Relaxed structures from a DFT study of the etch step (*Si)3Si(NH2) + HF(g) → (*Si)2SiF(NH2) + *SiH (HF breaking the Si-Si back bond) on Si(111), with one H on each top Si atom

They can include metastable forms, forms that only their symmetry keeps from distorting, and reference structures, such as a clean host or a free molecule. Many lattices were held, and may come from another functional. Learned potentials proposed many of the starting structures, and made any amorphous part.

A slab (1 F, 20 H, 1 N and 54 Si atoms), relaxed in r2SCAN+rVV10 with the first 27 atoms held:
76
Lattice="11.531 0 0 -5.7655 9.9861 0 0 0 25" pbc="T T F"
H 1.922 1.11 6
H 5.765 1.11 6
H 9.609 1.11 6
H 0 4.438 6
H 3.844 4.438 6
H 7.687 4.438 6
H -1.922 7.767 6
H 1.922 7.767 6
H 5.766 7.767 6
Si 1.922 1.11 7.496
Si 5.765 1.11 7.496
Si 9.609 1.11 7.496
Si 0 4.438 7.496
Si 3.844 4.438 7.496
Si 7.687 4.438 7.496
Si -1.922 7.767 7.496
Si 1.922 7.767 7.496
Si 5.766 7.767 7.496
Si 0 0 8.28
Si 3.844 0 8.28
Si 7.687 0 8.28
Si -1.922 3.329 8.28
Si 1.922 3.329 8.28
Si 5.766 3.329 8.28
Si -3.844 6.657 8.28
Si 0 6.657 8.28
Si 3.844 6.657 8.28
Si 0.001 0 10.628
Si 3.843 0.002 10.625
Si 7.69 0.001 10.629
Si -1.921 3.329 10.629
Si 1.921 3.33 10.628
Si 5.769 3.33 10.628
Si 0.002 6.654 10.627
Si 3.845 6.656 10.628
Si 7.686 6.655 10.63
Si 0.001 2.218 11.416
Si 3.845 2.221 11.406
Si 7.69 2.219 11.418
Si -1.92 5.547 11.414
Si 1.926 5.547 11.416
Si 5.764 5.547 11.421
Si -3.842 8.876 11.41
Si 0 8.876 11.402
Si 3.846 8.875 11.416
Si -0.009 8.879 13.749
Si 0.004 2.217 13.767
Si 3.851 2.213 13.752
Si 7.69 2.219 13.77
Si -1.918 5.54 13.764
Si 1.951 5.518 13.769
Si 5.764 5.537 13.774
Si -3.84 8.872 13.759
Si 3.858 8.876 13.77
Si 1.93 1.104 14.517
Si 5.769 1.104 14.524
Si 9.613 1.109 14.53
Si 0.009 4.439 14.524
Si 7.693 4.437 14.535
Si -1.919 7.76 14.52
Si 1.918 7.757 14.472
Si 5.779 7.758 14.529
Si 3.873 4.403 14.586
H 1.935 1.105 16.014
H 5.763 1.085 16.019
H 9.614 1.105 16.025
H 0.004 4.436 16.02
H 7.707 4.438 16.028
H -1.913 7.77 16.015
H 1.847 7.801 15.982
H 5.796 7.777 16.022
N 3.975 4.28 16.3
H 3.479 3.542 16.778
H 4.023 5.115 16.873
H 2.986 7.362 16.995
F 3.645 7.031 17.573

A slab (1 F, 20 H, 1 N and 54 Si atoms), relaxed in r2SCAN+rVV10 with the first 27 atoms held:
76
Lattice="11.531 0 0 -5.7655 9.9861 0 0 0 25" pbc="T T F"
H 1.922 1.11 6
H 5.765 1.11 6
H 9.609 1.11 6
H 0 4.438 6
H 3.844 4.438 6
H 7.687 4.438 6
H -1.922 7.767 6
H 1.922 7.767 6
H 5.766 7.767 6
Si 1.922 1.11 7.496
Si 5.765 1.11 7.496
Si 9.609 1.11 7.496
Si 0 4.438 7.496
Si 3.844 4.438 7.496
Si 7.687 4.438 7.496
Si -1.922 7.767 7.496
Si 1.922 7.767 7.496
Si 5.766 7.767 7.496
Si 0 0 8.28
Si 3.844 0 8.28
Si 7.687 0 8.28
Si -1.922 3.329 8.28
Si 1.922 3.329 8.28
Si 5.766 3.329 8.28
Si -3.844 6.657 8.28
Si 0 6.657 8.28
Si 3.844 6.657 8.28
Si 3.837 0.04 10.649
Si -1.911 3.319 10.626
Si 1.928 3.334 10.63
Si 5.771 3.327 10.646
Si 3.84 6.648 10.63
Si 7.652 6.644 10.647
Si -0.061 6.69 10.577
Si -5.754 9.979 10.628
Si 1.936 9.982 10.627
Si 1.849 5.588 11.285
Si 0.016 2.21 11.413
Si 7.7 2.212 11.417
Si -1.935 5.541 11.387
Si -3.832 8.871 11.422
Si -0.002 8.887 11.382
Si 3.858 8.865 11.414
Si 3.854 2.262 11.503
Si 5.736 5.522 11.496
Si 1.862 5.572 13.586
H 3.139 4.805 13.671
Si -1.842 5.522 13.723
Si 0.062 8.799 13.715
Si 0.053 2.184 13.764
Si 7.737 2.189 13.767
Si 3.9 8.842 13.765
Si -3.799 8.851 13.774
Si 3.914 2.187 13.897
Si 5.821 5.496 13.884
Si 5.846 0.993 14.504
Si 9.66 1.076 14.523
Si 0.065 4.406 14.494
Si 7.807 4.422 14.519
Si -1.867 7.73 14.505
Si 1.984 7.712 14.492
Si 1.962 1.071 14.572
Si 5.82 7.742 14.562
Si 4.416 4.104 15.21
H 5.903 0.891 15.995
H 9.651 1.083 16.019
H 7.91 4.423 16.01
H 0.094 4.472 15.985
F 3.246 4.927 15.977
H -1.847 7.724 16
H 1.933 7.663 15.983
H 1.892 1.046 16.064
H 5.807 7.811 16.057
H 5.996 2.913 16.615
N 5.198 3.527 16.622
H 5.194 4.12 17.441

A slab (1 F, 20 H, 1 N and 54 Si atoms), relaxed in r2SCAN+rVV10 with the first 27 atoms held:
76
Lattice="11.531 0 0 -5.7655 9.9861 0 0 0 25" pbc="T T F"
H 1.922 1.11 6
H 5.765 1.11 6
H 9.609 1.11 6
H 0 4.438 6
H 3.844 4.438 6
H 7.687 4.438 6
H -1.922 7.767 6
H 1.922 7.767 6
H 5.766 7.767 6
Si 1.922 1.11 7.496
Si 5.765 1.11 7.496
Si 9.609 1.11 7.496
Si 0 4.438 7.496
Si 3.844 4.438 7.496
Si 7.687 4.438 7.496
Si -1.922 7.767 7.496
Si 1.922 7.767 7.496
Si 5.766 7.767 7.496
Si 0 0 8.28
Si 3.844 0 8.28
Si 7.687 0 8.28
Si -1.922 3.329 8.28
Si 1.922 3.329 8.28
Si 5.766 3.329 8.28
Si -3.844 6.657 8.28
Si 0 6.657 8.28
Si 3.844 6.657 8.28
Si -1.92 3.33 10.628
Si 1.92 3.33 10.627
Si 5.77 3.331 10.626
Si -3.844 6.657 10.63
Si 0.003 6.656 10.63
Si 3.844 6.661 10.631
Si -1.921 9.983 10.62
Si 1.926 9.984 10.629
Si 5.762 9.984 10.629
Si 0 2.218 11.412
Si 3.846 2.217 11.39
Si 7.691 2.218 11.412
Si -1.92 5.548 11.417
Si 1.928 5.546 11.421
Si 5.763 5.548 11.42
Si -3.842 8.879 11.407
Si 0.001 8.877 11.406
Si 3.845 8.876 11.432
Si 3.846 2.224 13.731
Si -0.001 2.218 13.762
Si 7.692 2.219 13.761
Si -1.92 5.554 13.77
Si 1.922 5.56 13.777
Si 5.768 5.561 13.775
Si -3.843 8.878 13.752
Si 0.001 8.877 13.752
Si 3.844 8.873 13.789
Si 1.93 1.113 14.507
Si 5.763 1.111 14.506
Si 9.611 1.11 14.534
Si 0.001 4.436 14.524
Si 3.846 4.435 14.522
Si 7.689 4.437 14.523
Si -1.921 7.776 14.521
Si 1.911 7.779 14.548
Si 5.778 7.78 14.548
H 1.942 1.121 16.004
H 5.75 1.119 16.003
H 9.611 1.127 16.028
H 0.002 4.427 16.021
H 7.688 4.429 16.02
H -1.921 7.781 16.016
H 1.86 7.793 16.036
H 5.83 7.794 16.036
N 3.85 4.449 16.302
H 3.035 4.001 16.715
H 4.671 4.009 16.711
H 3.848 5.934 16.962
F 3.849 6.816 17.37

A slab (1 F, 20 H, 1 N and 54 Si atoms), relaxed in r2SCAN+rVV10 with the first 27 atoms held:
76
Lattice="11.531 0 0 -5.7655 9.9861 0 0 0 25" pbc="T T F"
H 1.922 1.11 6
H 5.765 1.11 6
H 9.609 1.11 6
H 0 4.438 6
H 3.844 4.438 6
H 7.687 4.438 6
H -1.922 7.767 6
H 1.922 7.767 6
H 5.766 7.767 6
Si 1.922 1.11 7.496
Si 5.765 1.11 7.496
Si 9.609 1.11 7.496
Si 0 4.438 7.496
Si 3.844 4.438 7.496
Si 7.687 4.438 7.496
Si -1.922 7.767 7.496
Si 1.922 7.767 7.496
Si 5.766 7.767 7.496
Si 0 0 8.28
Si 3.844 0 8.28
Si 7.687 0 8.28
Si -1.922 3.329 8.28
Si 1.922 3.329 8.28
Si 5.766 3.329 8.28
Si -3.844 6.657 8.28
Si 0 6.657 8.28
Si 3.844 6.657 8.28
Si 0 -0.001 10.626
Si -1.922 3.328 10.627
Si 1.919 3.333 10.629
Si 5.768 3.327 10.626
Si -3.84 6.659 10.626
Si 0.006 6.653 10.632
Si 3.838 6.658 10.629
Si -1.921 9.983 10.628
Si 1.921 9.984 10.628
Si 0 2.217 11.411
Si 3.842 2.22 11.402
Si 7.689 2.217 11.413
Si -1.92 5.547 11.414
Si 1.927 5.545 11.439
Si 5.765 5.549 11.397
Si -3.844 8.877 11.416
Si 0.001 8.873 11.415
Si 3.845 8.877 11.412
Si 3.843 2.214 13.749
Si 5.769 5.548 13.742
Si -0.004 2.223 13.758
Si 7.689 2.217 13.763
Si -1.914 5.546 13.763
Si 1.926 5.544 13.803
Si -3.84 8.874 13.768
Si 0.004 8.869 13.764
Si 3.837 8.876 13.76
Si 1.918 1.111 14.518
Si 5.766 1.105 14.515
Si 9.613 1.106 14.523
Si -0.005 4.431 14.546
Si 3.868 4.426 14.538
Si 7.69 4.44 14.513
Si -1.918 7.764 14.529
Si 1.924 7.772 14.546
Si 5.762 7.766 14.515
H 1.928 1.121 16.015
H 5.757 1.113 16.012
H 9.614 1.107 16.018
H -0.042 4.403 16.035
H 7.676 4.445 16.011
H 5.759 7.749 16.012
H -1.919 7.764 16.023
H 1.93 7.814 16.035
N 3.935 4.392 16.318
H 3.968 3.46 16.72
H 4.707 4.921 16.715
H 2.642 5.095 17.023
F 1.882 5.532 17.439

A slab (1 F, 20 H, 1 N and 54 Si atoms), relaxed in r2SCAN+rVV10 with the first 27 atoms held:
76
Lattice="11.531 0 0 -5.7655 9.9861 0 0 0 25" pbc="T T F"
H 1.922 1.11 6
H 5.765 1.11 6
H 9.609 1.11 6
H 0 4.438 6
H 3.844 4.438 6
H 7.687 4.438 6
H -1.922 7.767 6
H 1.922 7.767 6
H 5.766 7.767 6
Si 1.922 1.11 7.496
Si 5.765 1.11 7.496
Si 9.609 1.11 7.496
Si 0 4.438 7.496
Si 3.844 4.438 7.496
Si 7.687 4.438 7.496
Si -1.922 7.767 7.496
Si 1.922 7.767 7.496
Si 5.766 7.767 7.496
Si 0 0 8.28
Si 3.844 0 8.28
Si 7.687 0 8.28
Si -1.922 3.329 8.28
Si 1.922 3.329 8.28
Si 5.766 3.329 8.28
Si -3.844 6.657 8.28
Si 0 6.657 8.28
Si 3.844 6.657 8.28
Si 3.846 0.002 10.627
Si 7.688 0 10.629
Si 11.529 0.001 10.627
Si -1.923 3.33 10.628
Si 1.923 3.329 10.628
Si 5.765 3.328 10.626
Si -3.843 6.655 10.625
Si 0.003 6.657 10.628
Si 3.842 6.659 10.628
Si 0.001 2.223 11.412
Si 3.843 2.221 11.414
Si 7.687 2.219 11.416
Si -1.92 5.549 11.413
Si 1.926 5.546 11.42
Si 5.765 5.546 11.408
Si -3.844 8.876 11.403
Si 0.002 8.877 11.414
Si 3.845 8.878 11.418
Si -0.008 2.231 13.766
Si 7.686 2.225 13.766
Si 3.855 2.26 13.768
Si -1.919 5.553 13.763
Si 1.934 5.551 13.773
Si 5.768 5.557 13.755
Si -3.841 8.87 13.751
Si 0.008 8.885 13.765
Si 3.844 8.877 13.771
Si 1.932 1.113 14.471
Si 5.761 1.117 14.524
Si 9.608 1.111 14.527
Si 7.689 4.447 14.52
Si 0.003 4.45 14.529
Si -1.914 7.774 14.522
Si 1.922 7.77 14.536
Si 5.771 7.772 14.528
Si 3.859 4.48 14.587
H 1.926 1.035 15.981
H 5.766 1.115 16.021
H 9.612 1.116 16.023
H 7.686 4.446 16.018
H -0.016 4.452 16.023
H -1.924 7.776 16.017
H 1.915 7.779 16.03
H 5.789 7.778 16.022
N 3.907 4.632 16.301
H 4.792 4.549 16.784
H 3.152 4.269 16.872
H 1.751 2.23 16.997
F 1.719 2.952 17.594

A slab (1 F, 20 H, 1 N and 54 Si atoms), relaxed in r2SCAN+rVV10 with the first 27 atoms held:
76
Lattice="11.531 0 0 -5.7655 9.9861 0 0 0 25" pbc="T T F"
H 1.922 1.11 6
H 5.765 1.11 6
H 9.609 1.11 6
H 0 4.438 6
H 3.844 4.438 6
H 7.687 4.438 6
H -1.922 7.767 6
H 1.922 7.767 6
H 5.766 7.767 6
Si 1.922 1.11 7.496
Si 5.765 1.11 7.496
Si 9.609 1.11 7.496
Si 0 4.438 7.496
Si 3.844 4.438 7.496
Si 7.687 4.438 7.496
Si -1.922 7.767 7.496
Si 1.922 7.767 7.496
Si 5.766 7.767 7.496
Si 0 0 8.28
Si 3.844 0 8.28
Si 7.687 0 8.28
Si -1.922 3.329 8.28
Si 1.922 3.329 8.28
Si 5.766 3.329 8.28
Si -3.844 6.657 8.28
Si 0 6.657 8.28
Si 3.844 6.657 8.28
Si 0.001 -0.001 10.627
Si -1.92 3.329 10.628
Si 1.921 3.327 10.626
Si 5.772 3.334 10.629
Si -0.002 6.658 10.627
Si 3.852 6.656 10.629
Si 7.682 6.654 10.633
Si -1.922 9.981 10.626
Si 1.922 9.985 10.626
Si 0.001 2.217 11.414
Si 3.849 2.218 11.395
Si 7.69 2.217 11.411
Si -1.922 5.548 11.414
Si 1.926 5.549 11.399
Si 5.764 5.545 11.443
Si -3.843 8.875 11.414
Si 0.002 8.876 11.415
Si 3.844 8.876 11.411
Si 3.847 2.213 13.738
Si 1.92 5.548 13.745
Si 0 2.216 13.764
Si 7.694 2.223 13.758
Si -1.927 5.546 13.764
Si 5.764 5.546 13.81
Si -3.846 8.871 13.763
Si -0.002 8.872 13.767
Si 3.852 8.875 13.758
Si 1.928 1.106 14.513
Si 5.771 1.111 14.513
Si 9.609 1.105 14.524
Si 0 4.438 14.515
Si 3.822 4.42 14.532
Si 7.697 4.43 14.547
Si -1.924 7.764 14.528
Si 1.928 7.767 14.516
Si 5.766 7.777 14.548
H 1.942 1.116 16.01
H 5.757 1.123 16.01
H 9.608 1.105 16.018
H 0.013 4.444 16.012
H 7.741 4.399 16.036
H -1.922 7.766 16.022
H 1.931 7.753 16.013
H 5.763 7.837 16.036
N 3.749 4.371 16.313
H 3.801 3.436 16.708
H 2.933 4.823 16.713
H 5.009 5.132 16.98
F 5.785 5.586 17.352

A slab (1 F, 20 H, 1 N and 54 Si atoms), relaxed in r2SCAN+rVV10 with the first 27 atoms held:
76
Lattice="11.531 0 0 -5.7655 9.9861 0 0 0 25" pbc="T T F"
H 1.922 1.11 6
H 5.765 1.11 6
H 9.609 1.11 6
H 0 4.438 6
H 3.844 4.438 6
H 7.687 4.438 6
H -1.922 7.767 6
H 1.922 7.767 6
H 5.766 7.767 6
Si 1.922 1.11 7.496
Si 5.765 1.11 7.496
Si 9.609 1.11 7.496
Si 0 4.438 7.496
Si 3.844 4.438 7.496
Si 7.687 4.438 7.496
Si -1.922 7.767 7.496
Si 1.922 7.767 7.496
Si 5.766 7.767 7.496
Si 0 0 8.28
Si 3.844 0 8.28
Si 7.687 0 8.28
Si -1.922 3.329 8.28
Si 1.922 3.329 8.28
Si 5.766 3.329 8.28
Si -3.844 6.657 8.28
Si 0 6.657 8.28
Si 3.844 6.657 8.28
Si 3.85 0.041 10.649
Si 1.917 3.327 10.646
Si 5.761 3.336 10.63
Si 9.597 3.318 10.626
Si 0.034 6.643 10.647
Si 3.847 6.649 10.629
Si -3.783 6.692 10.577
Si 1.91 9.978 10.629
Si 5.751 9.983 10.626
Si 5.84 5.589 11.284
Si -0.012 2.213 11.417
Si 7.672 2.209 11.415
Si -1.91 5.541 11.387
Si -3.841 8.89 11.383
Si -0.012 8.869 11.421
Si 3.83 8.866 11.414
Si 3.836 2.264 11.504
Si 1.952 5.521 11.495
Si 5.824 5.571 13.584
H 4.547 4.805 13.666
Si -2.004 5.524 13.723
Si -3.905 8.8 13.716
Si -0.049 2.191 13.767
Si 7.633 2.184 13.766
Si -0.043 8.85 13.772
Si 3.788 8.842 13.766
Si 3.774 2.185 13.897
Si 1.866 5.496 13.883
Si 1.842 0.995 14.505
Si 9.56 1.077 14.523
Si -0.121 4.424 14.517
Si 7.622 4.407 14.494
Si -1.975 7.732 14.506
Si 5.704 7.711 14.492
Si 5.726 1.069 14.573
Si 1.869 7.742 14.563
Si 3.272 4.103 15.211
H 1.786 0.895 15.996
H 9.572 1.083 16.019
H -0.222 4.426 16.008
H 7.593 4.475 15.986
F 4.446 4.922 15.976
H -1.994 7.726 16.001
H 5.756 7.661 15.983
H 5.797 1.042 16.065
H 1.882 7.808 16.057
H 1.677 2.936 16.623
N 2.487 3.534 16.625
H 2.514 4.119 17.449

A slab (1 F, 20 H, 1 N and 54 Si atoms), relaxed in r2SCAN+rVV10 with the first 27 atoms held:
76
Lattice="11.531 0 0 -5.7655 9.9861 0 0 0 25" pbc="T T F"
H 1.922 1.11 6
H 5.765 1.11 6
H 9.609 1.11 6
H 0 4.438 6
H 3.844 4.438 6
H 7.687 4.438 6
H -1.922 7.767 6
H 1.922 7.767 6
H 5.766 7.767 6
Si 1.922 1.11 7.496
Si 5.765 1.11 7.496
Si 9.609 1.11 7.496
Si 0 4.438 7.496
Si 3.844 4.438 7.496
Si 7.687 4.438 7.496
Si -1.922 7.767 7.496
Si 1.922 7.767 7.496
Si 5.766 7.767 7.496
Si 0 0 8.28
Si 3.844 0 8.28
Si 7.687 0 8.28
Si -1.922 3.329 8.28
Si 1.922 3.329 8.28
Si 5.766 3.329 8.28
Si -3.844 6.657 8.28
Si 0 6.657 8.28
Si 3.844 6.657 8.28
Si 3.849 0.039 10.648
Si 1.914 3.323 10.649
Si 5.761 3.336 10.63
Si 9.6 3.316 10.627
Si 0.035 6.641 10.648
Si 3.847 6.649 10.63
Si -3.782 6.694 10.573
Si 1.91 9.978 10.629
Si 5.751 9.985 10.627
Si 5.841 5.592 11.277
Si -0.013 2.211 11.435
Si 7.673 2.21 11.413
Si -1.913 5.541 11.381
Si -3.843 8.889 11.381
Si -0.011 8.869 11.419
Si 3.83 8.867 11.413
Si 3.836 2.261 11.501
Si 1.953 5.518 11.5
H 4.534 4.832 13.642
Si 5.822 5.578 13.575
Si -2.009 5.527 13.712
Si -3.906 8.812 13.712
Si -0.046 2.193 13.792
Si 7.636 2.188 13.765
Si -0.047 8.849 13.77
Si 3.792 8.848 13.765
Si 3.769 2.172 13.893
Si 1.846 5.506 13.892
Si 1.841 0.996 14.534
Si 9.558 1.08 14.529
Si -0.138 4.425 14.53
Si 7.616 4.412 14.488
Si -1.982 7.733 14.498
Si 5.708 7.715 14.488
Si 5.729 1.071 14.564
Si 1.871 7.753 14.563
Si 3.264 4.103 15.172
H 1.809 0.835 16.017
H 9.555 1.078 16.025
H -0.291 4.478 16.014
H 7.589 4.482 15.979
F 4.502 4.811 15.958
H -1.997 7.724 15.994
H 5.756 7.659 15.979
H 5.795 1.044 16.058
H 1.881 7.821 16.057
N 2.253 3.519 16.439
H 2.588 2.765 17.024
H 1.729 4.18 16.997

A slab (1 F, 20 H, 1 N and 54 Si atoms), relaxed in r2SCAN+rVV10 with the first 27 atoms held:
76
Lattice="11.531 0 0 -5.7655 9.9861 0 0 0 25" pbc="T T F"
H 1.922 1.11 6
H 5.766 1.11 6
H 9.609 1.11 6
H 0 4.438 6
H 3.844 4.438 6
H 7.687 4.438 6
H -1.922 7.767 6
H 1.922 7.767 6
H 5.766 7.767 6
Si 1.922 1.11 7.496
Si 5.766 1.11 7.496
Si 9.609 1.11 7.496
Si 0 4.438 7.496
Si 3.844 4.438 7.496
Si 7.687 4.438 7.496
Si -1.922 7.767 7.496
Si 1.922 7.767 7.496
Si 5.766 7.767 7.496
Si 0 0 8.28
Si 3.844 0 8.28
Si 7.687 0 8.28
Si -1.922 3.329 8.28
Si 1.922 3.329 8.28
Si 5.766 3.329 8.28
Si -3.844 6.658 8.28
Si 0 6.658 8.28
Si 3.844 6.658 8.28
Si -0.005 0.014 10.626
Si 7.69 0.015 10.626
Si -1.922 3.343 10.629
Si 1.931 3.33 10.63
Si 5.757 3.329 10.629
Si 0.03 6.635 10.646
Si 7.654 6.631 10.649
Si 3.843 6.663 10.646
Si -1.922 9.916 10.577
Si 3.845 2.135 11.285
Si 0.002 2.236 11.414
Si 7.688 2.236 11.414
Si -1.922 5.562 11.42
Si -3.854 8.868 11.382
Si 0.011 8.869 11.388
Si 3.842 8.89 11.418
Si 1.96 5.535 11.496
Si 5.722 5.531 11.504
Si 3.852 2.155 13.585
H 3.879 3.644 13.669
Si -3.808 8.967 13.714
Si -0.019 8.957 13.724
Si 0.001 2.283 13.765
Si 7.69 2.282 13.766
Si -1.921 5.598 13.771
Si 3.843 8.932 13.768
Si 1.939 5.622 13.884
Si 5.759 5.623 13.898
Si 1.938 1.19 14.492
Si 5.759 1.18 14.495
Si 9.612 1.167 14.523
Si -1.918 7.83 14.505
Si 1.875 7.878 14.522
Si 5.825 7.893 14.502
Si -0.005 4.496 14.561
Si 7.702 4.491 14.572
Si 3.847 5.097 15.214
H 2.009 1.168 15.982
H 5.689 1.172 15.986
H 9.612 1.154 16.019
F 3.706 3.672 15.978
H -1.923 7.849 16.001
H 1.825 7.963 16.013
H 5.886 7.994 15.994
H 7.762 4.443 16.064
H -0.059 4.451 16.055
N 3.957 6.064 16.624
H 4.131 7.055 16.622
H 3.436 5.779 17.442
